Relaxed surfaces of NaSbGeO5 (C2/c)

Miller indices refer to the conventional cell with roughly a = 6.8 Å, b = 8.9 Å, c = 7.2 Å, beta = 114.5°. A slab's termination, or an adsorbate's site, needn't be the most stable one. Unless it was free, the lattice is the bulk crystal's, which may come from another functional.

A (100) slab (8 Ge, 8 Na, 40 O and 8 Sb atoms), relaxed in r2SCAN+rVV10:
64
Lattice="7.2144 0 0 0 8.8848 0 0 0 26.2737" pbc="T T F"
O 4.495 3.737 7.379
O 0.888 5.148 7.379
Na 2.119 3.171 7.828
Na 5.727 5.714 7.828
O 6.799 1.842 7.888
O 3.192 7.043 7.888
O 1.945 0.67 8.241
O 5.552 8.215 8.241
Ge 5.373 2.812 8.465
Ge 1.766 6.073 8.465
Sb 0.075 0.182 8.733
Sb 3.682 8.703 8.733
O 4.297 1.58 9.24
O 0.689 7.305 9.24
O 6.157 3.782 9.719
O 2.549 5.103 9.719
O 6.942 0.575 10.576
O 3.334 8.309 10.576
O 1.694 2.619 10.868
O 5.301 6.266 10.868
Sb 2.22 4.423 11.516
Sb 5.827 4.461 11.516
Na 4.166 1.468 11.649
O 4.029 3.726 11.57
O 0.421 5.158 11.57
Na 0.559 7.417 11.649
Ge 0.457 1.729 11.718
Ge 4.064 7.156 11.718
O 6.354 2.696 12.322
O 2.747 6.189 12.322
O 1.184 0.644 12.872
O 4.791 8.241 12.872
O 1.876 3.798 13.401
O 5.483 5.086 13.401
O 3.92 1.747 13.952
O 0.313 7.138 13.952
Ge 2.603 2.713 14.555
Na 6.108 2.974 14.625
Na 2.501 5.91 14.625
Ge 6.21 6.172 14.555
O 6.246 0.716 14.703
O 2.639 8.169 14.703
Sb 0.84 0.019 14.758
Sb 4.447 8.866 14.758
O 1.366 1.824 15.406
O 4.974 7.061 15.406
O 3.333 3.867 15.698
O 6.94 5.018 15.698
O 4.118 0.661 16.555
O 0.511 8.224 16.555
O 5.978 2.862 17.034
O 2.371 6.023 17.034
Sb 2.985 4.26 17.541
Sb 6.592 4.625 17.541
Ge 4.902 1.631 17.808
Ge 1.294 7.254 17.808
O 1.115 3.772 18.033
O 4.722 5.113 18.033
Na 0.941 1.271 18.445
O 3.475 2.601 18.386
O 7.083 6.284 18.386
Na 4.548 7.613 18.445
O 5.779 0.706 18.895
O 2.172 8.179 18.895

A (110) slab (6 Ge, 6 Na, 30 O and 6 Sb atoms), relaxed in r2SCAN+rVV10:
48
Lattice="5.5599 0 0 -1.7968 6.987 0 0 0 31.1592" pbc="T T F"
O 1.953 1.069 7.734
Na 0.689 5.953 8.31
Ge 1.776 2.231 8.92
O 0.362 3.371 8.892
O 3.011 3.472 9.239
O -0.911 5.558 9.93
Sb 4.617 3.571 10.321
O 1.551 1.267 10.462
O 4.463 1.614 10.691
Sb 0.072 0.086 10.79
O 2.103 6.134 11.012
O 0.488 3.799 11.723
O 3.423 3.75 11.967
Ge 1.95 4.701 12.032
Na 2.836 1.301 12.264
O -1.129 6.724 12.594
O 1.676 5.304 13.672
Na -0.588 4.167 13.776
O 4.337 1.42 14.013
Ge 0.26 0.495 14.125
O 1.567 1.629 14.354
O 3.283 3.566 15.218
O 3.909 6.171 15.263
Sb 3.122 1.668 15.58
Sb 2.224 5.161 15.58
O 0.539 4.152 15.897
O 1.165 6.756 15.941
O 4.677 1.706 16.805
Ge 0.424 2.84 17.035
O 1.907 1.916 17.147
Na -0.524 6.155 17.383
O 2.771 5.018 17.487
O 0.017 3.599 18.565
Na 3.409 2.035 18.895
Ge 2.497 5.622 19.127
O 1.024 6.572 19.192
O -1.601 6.524 19.437
O 2.344 4.189 20.147
Sb 0.612 3.25 20.37
O 1.781 1.722 20.468
O 4.693 2.069 20.697
Sb -0.17 6.752 20.838
O -0.201 4.764 21.229
O 1.436 6.85 21.92
Ge 4.468 1.105 22.239
O -1.474 6.952 22.267
Na 3.758 4.369 22.849
O 4.291 2.266 23.425

A (10-1) slab (8 Ge, 8 Na, 40 O and 8 Sb atoms), relaxed in r2SCAN+rVV10 with the first 26 atoms held:
64
Lattice="7.5362 0 0 0 8.8848 0 0 0 26.526" pbc="T T F"
O 1.335 0.568 11.71
O 5.103 3.875 11.71
Ge 2.704 1.655 11.806
Ge 6.472 2.788 11.806
O 2.704 5.151 11.806
Na 6.472 5.915 11.806
Na 2.704 7.412 11.806
O 6.472 8.176 11.806
O 4.073 0.568 11.903
O 0.305 3.875 11.903
O 6.277 1.792 13.236
O 2.508 2.65 13.236
Sb 5.409 0 13.263
Sb 1.641 4.442 13.263
O 0.773 6.235 13.29
O 4.541 7.092 13.29
O 2.976 5.01 14.623
O 6.744 8.317 14.623
O 4.345 0.709 14.719
Na 0.577 1.473 14.719
Na 4.345 2.97 14.719
O 0.577 3.733 14.719
Ge 4.345 6.097 14.719
Ge 0.577 7.23 14.719
O 5.714 5.01 14.816
O 1.946 8.317 14.816
O 3.313 1.072 6.997
O 1.301 7.122 7.369
O 4.022 7.249 7.828
Sb 2.548 8.497 7.792
Na 2.33 2.865 8.092
Na 5.247 1.838 8.497
O 6.678 5.764 8.454
O 4.494 3.933 8.702
Ge 0.831 6.12 8.815
O 1.357 0.612 8.942
Ge 5.369 6.872 8.912
O 6.147 8.459 9.046
O 1.938 4.849 9.076
O 0.88 7.156 10.244
O 6.706 1.829 10.337
Sb 3.702 4.423 10.309
O 4.552 6.287 10.341
Sb 0.014 0.055 10.37
O 2.873 2.603 10.372
O 2.498 1.845 16.185
Sb 7.036 4.497 16.156
O 0.344 6.272 16.189
O 4.176 7.046 16.154
Sb 3.347 8.865 16.217
O 6.169 2.714 16.282
O 5.111 0.406 17.45
O 0.903 4.017 17.48
Ge 1.68 2.429 17.614
O 5.693 5.054 17.584
Ge 6.218 1.677 17.711
O 2.556 8.375 17.824
Na 1.803 6.28 18.029
O 0.372 1.321 18.072
Na 4.719 7.307 18.434
O 3.027 2.806 18.698
Sb 4.501 4.054 18.734
O 5.749 2.68 19.157
O 3.736 5.514 19.529

A (20-1) slab (16 Ge, 16 Na, 80 O and 16 Sb atoms), relaxed in r2SCAN+rVV10 with the first 46 atoms held:
128
Lattice="8.8848 0 0 0 13.152 0 0 0 28.1732" pbc="T T F"
O 0.568 5.801 11.724
O 5.01 12.377 11.724
O 6.235 2.227 11.943
O 1.792 8.803 11.943
Ge 1.655 4.616 12.417
O 5.151 4.616 12.417
Na 7.412 4.616 12.417
O 0.709 11.192 12.417
Na 2.97 11.192 12.417
Ge 6.097 11.192 12.417
O 1.792 0.429 12.892
O 6.235 7.005 12.892
O 0.568 3.432 13.11
O 5.01 10.008 13.11
Sb 4.442 6.215 13.252
Sb 0 12.791 13.252
O 3.875 2.422 13.394
O 8.317 8.998 13.394
O 2.65 5.425 13.612
O 7.092 12.001 13.612
Ge 2.788 1.238 14.087
Na 5.915 1.238 14.087
O 8.176 1.238 14.087
Na 1.473 7.814 14.087
O 3.733 7.814 14.087
Ge 7.23 7.814 14.087
O 7.092 3.627 14.561
O 2.65 10.203 14.561
O 3.875 0.053 14.78
O 8.317 6.629 14.78
Sb 0 2.837 14.921
Sb 4.442 9.413 14.921
O 5.01 5.62 15.063
O 0.568 12.196 15.063
O 1.792 2.047 15.281
O 6.235 8.623 15.281
O 0.709 4.436 15.756
Na 2.97 4.436 15.756
Ge 6.097 4.436 15.756
Ge 1.655 11.012 15.756
O 5.151 11.012 15.756
Na 7.412 11.012 15.756
O 6.235 0.249 16.23
O 1.792 6.825 16.23
O 5.01 3.251 16.449
O 0.568 9.827 16.449
O 5.151 8.505 7.004
Na 1.937 0.58 7.141
O 0.736 2.44 7.11
O 2.846 10.282 7.826
Na 5.366 2.033 7.852
O 6.978 3.81 7.923
O 3.872 0.492 8.138
O 7.949 6.922 8.13
Ge 6.325 7.591 8.058
O 0.699 12.232 8.1
O 5.287 6.148 8.396
Sb 8.771 3.29 8.461
Sb 4.579 9.774 8.468
O 0.785 4.892 8.924
O 5.379 11.426 8.924
Ge 1.733 11.214 8.959
Ge 6.119 4.8 9.155
O 6.259 8.927 9.17
Na 7.654 11.655 9.187
Na 3.076 5.206 9.291
O 6.294 0.692 9.51
O 1.793 7.169 9.521
O 4.906 3.7 9.711
O 0.639 10.071 9.786
Sb 4.409 12.997 9.819
Sb 8.877 6.458 9.909
O 3.858 9.122 10.136
O 8.402 2.549 10.159
O 2.844 11.852 10.187
O 7.272 5.352 10.313
O 3.73 1.416 10.767
Ge 7.237 1.356 10.816
O 8.138 7.949 10.839
Ge 2.734 7.965 10.776
O 2.676 3.907 11.188
Na 5.817 8.392 11.239
O 7.108 10.395 11.236
O 3.853 6.779 11.42
O 8.218 0.098 11.45
Sb 4.396 2.996 11.589
Sb 0.01 9.608 11.577
Sb 8.839 6.056 16.584
Sb 4.453 12.596 16.596
O 3.776 8.954 16.723
O 8.296 2.273 16.753
Na 1.374 0.66 16.934
O 2.666 11.809 16.937
O 7.119 5.145 16.986
O 3.695 1.103 17.335
Ge 7.176 1.087 17.397
O 8.173 7.636 17.407
Ge 2.795 7.696 17.358
O 2.83 3.7 17.86
O 3.959 6.503 18.014
O 7.286 10.352 17.986
O 8.3 13.082 18.037
Sb 4.434 2.593 18.264
Sb 8.851 9.207 18.354
O 5.081 12.133 18.387
O 0.463 5.352 18.463
O 6.236 1.883 18.652
O 1.852 8.36 18.663
Na 7.519 3.846 18.882
O 1.816 0.125 19.004
Ge 1.676 4.252 19.018
Na 3.212 10.549 18.986
O 5.227 4.16 19.249
O 0.936 10.778 19.25
Ge 6.176 10.99 19.214
Sb 4.328 5.762 19.713
Sb 0.137 12.43 19.705
O 0.844 2.904 19.777
O 3.506 2.13 20.043
O 8.315 8.56 20.035
Ge 1.883 1.461 20.115
O 5.142 9.972 20.074
O 2.536 5.242 20.25
Na 0.923 7.019 20.321
O 7.288 11.922 20.347
Na 6.379 8.472 21.032
O 5.178 6.612 21.063
O 0.709 0.547 21.17

A (001) slab (8 Ge, 8 Na, 40 O and 8 Sb atoms), relaxed in r2SCAN+rVV10:
64
Lattice="6.6864 0 0 0 8.8848 0 0 0 27.9528" pbc="T T F"
Na 2.664 6.685 7.281
O 2.339 0.066 7.451
O 3.932 2.981 7.8
O 4.483 5.689 7.901
Ge 2.978 1.588 8.173
O 5.869 8.473 8.252
O 1.317 2.032 8.639
Sb 0.814 0.094 8.883
Sb 4.888 4.327 9.061
O 0.036 4.925 9.496
O 1.676 7.222 9.48
O 3.526 0.735 9.644
Na 4.346 7.438 9.77
O 5.417 2.738 10.077
O 3.96 5.146 10.557
Ge 0.748 6.145 10.551
O 0.615 0.689 10.721
Na 0.838 2.972 10.815
Ge 4.248 1.711 10.891
O 2.98 2.719 11.547
O 6.258 7.102 11.457
O 1.54 5.149 11.763
O 4.807 0.579 12.061
Sb 3.351 4.517 12.312
Sb 6.664 8.839 12.384
O 5.177 3.899 12.838
O 1.83 8.31 12.82
O 0.389 1.78 13.129
O 3.787 6.251 13.125
Na 2.589 1.46 13.949
O 2.524 3.717 13.889
Ge 5.93 2.796 13.989
Na 5.946 5.903 14.004
Ge 2.606 7.239 13.964
O 6.011 8.16 14.064
O 4.748 1.809 14.828
O 1.46 6.222 14.823
O 0.019 3.868 15.133
O 3.358 8.341 15.115
Sb 5.185 0.075 15.641
Sb 1.872 4.397 15.569
O 3.728 5.022 15.892
O 0.309 0.706 16.189
O 5.555 7.161 16.405
O 2.278 2.659 16.496
Ge 4.288 6.153 17.062
Na 1.011 7.414 17.138
O 1.234 5.131 17.232
O 4.575 0.704 17.396
Ge 1.101 1.702 17.402
O 3.118 7.181 17.876
Na 4.19 2.996 18.183
O 5.009 5.177 18.309
O 1.813 0.482 18.457
O 0.173 2.779 18.473
Sb 3.648 8.769 18.892
Sb 1.035 4.537 19.07
O 0.532 6.475 19.314
O 2.667 4.03 19.701
Ge 5.557 6.031 19.78
O 4.053 1.246 20.052
O 4.603 7.424 20.152
O 6.197 4.508 20.502
Na 5.871 2.243 20.672

A (100) slab (12 Ge, 12 Na, 60 O and 12 Sb atoms), relaxed in r2SCAN+rVV10 with the first 32 atoms held:
96
Lattice="7.2144 0 0 0 8.8848 0 0 0 32.3595" pbc="T T F"
O 1.912 3.875 13.496
O 5.519 5.01 13.496
O 3.911 1.792 13.973
O 0.304 7.092 13.973
Sb 0.838 0 14.658
Sb 4.445 0 14.658
O 6.248 0.709 14.658
Ge 2.641 2.788 14.658
Na 6.248 2.97 14.658
Na 2.641 5.915 14.658
Ge 6.248 6.097 14.658
O 2.641 8.176 14.658
O 1.371 1.792 15.343
O 4.979 7.092 15.343
O 3.371 3.875 15.821
O 6.978 5.01 15.821
O 4.134 0.568 16.539
O 0.527 8.317 16.539
O 6.134 2.65 17.016
O 2.526 6.235 17.016
Na 1.257 1.473 17.701
Ge 4.864 1.655 17.701
O 1.257 3.733 17.701
Sb 3.06 4.442 17.701
Sb 6.667 4.442 17.701
O 4.864 5.151 17.701
Ge 1.257 7.23 17.701
Na 4.864 7.412 17.701
O 3.594 2.65 18.386
O 7.201 6.235 18.386
O 5.593 0.568 18.864
O 1.986 8.317 18.864
O 4.504 3.779 7.431
O 0.897 5.106 7.431
Na 2.148 3.165 7.831
Na 5.756 5.72 7.831
O 6.778 1.854 7.872
O 3.17 7.031 7.872
O 1.93 0.67 8.198
O 5.537 8.215 8.198
Ge 5.373 2.824 8.501
Ge 1.766 6.061 8.501
Sb 0.061 0.184 8.691
Sb 3.668 8.701 8.691
O 4.266 1.579 9.216
O 0.659 7.306 9.216
O 6.162 3.736 9.791
O 2.554 5.148 9.791
O 6.916 0.599 10.524
O 3.309 8.286 10.524
O 1.72 2.627 10.923
O 5.327 6.257 10.923
Na 4.05 1.487 11.629
O 4.026 3.736 11.61
Sb 2.221 4.44 11.588
Sb 5.828 4.445 11.588
O 0.418 5.149 11.61
Na 0.443 7.398 11.629
Ge 0.441 1.72 11.683
Ge 4.048 7.165 11.683
O 6.368 2.671 12.357
O 2.761 6.214 12.357
O 1.16 0.57 12.784
O 4.767 8.315 12.784
O 6.345 3.872 19.576
O 2.738 5.012 19.576
O 1.137 1.771 20.002
O 4.744 7.114 20.002
O 3.479 0.707 20.75
Ge 7.064 2.723 20.676
Na 3.455 2.955 20.73
Na 7.062 5.929 20.73
Ge 3.457 6.162 20.676
O 7.087 8.178 20.75
Sb 5.284 0.002 20.772
Sb 1.677 8.883 20.772
O 5.785 1.815 21.436
O 2.178 7.07 21.436
O 0.589 3.844 21.836
O 4.196 5.041 21.836
O 1.343 0.706 22.569
O 4.951 8.179 22.569
O 3.239 2.864 23.143
O 6.846 6.021 23.143
Sb 0.23 4.259 23.668
Sb 3.837 4.626 23.668
Ge 2.132 1.618 23.859
Ge 5.739 7.266 23.859
O 5.575 3.773 24.161
O 1.968 5.112 24.161
Na 5.357 1.278 24.528
O 0.727 2.589 24.488
O 4.335 6.296 24.488
Na 1.749 7.607 24.528
O 3.001 0.664 24.928
O 6.608 8.221 24.928
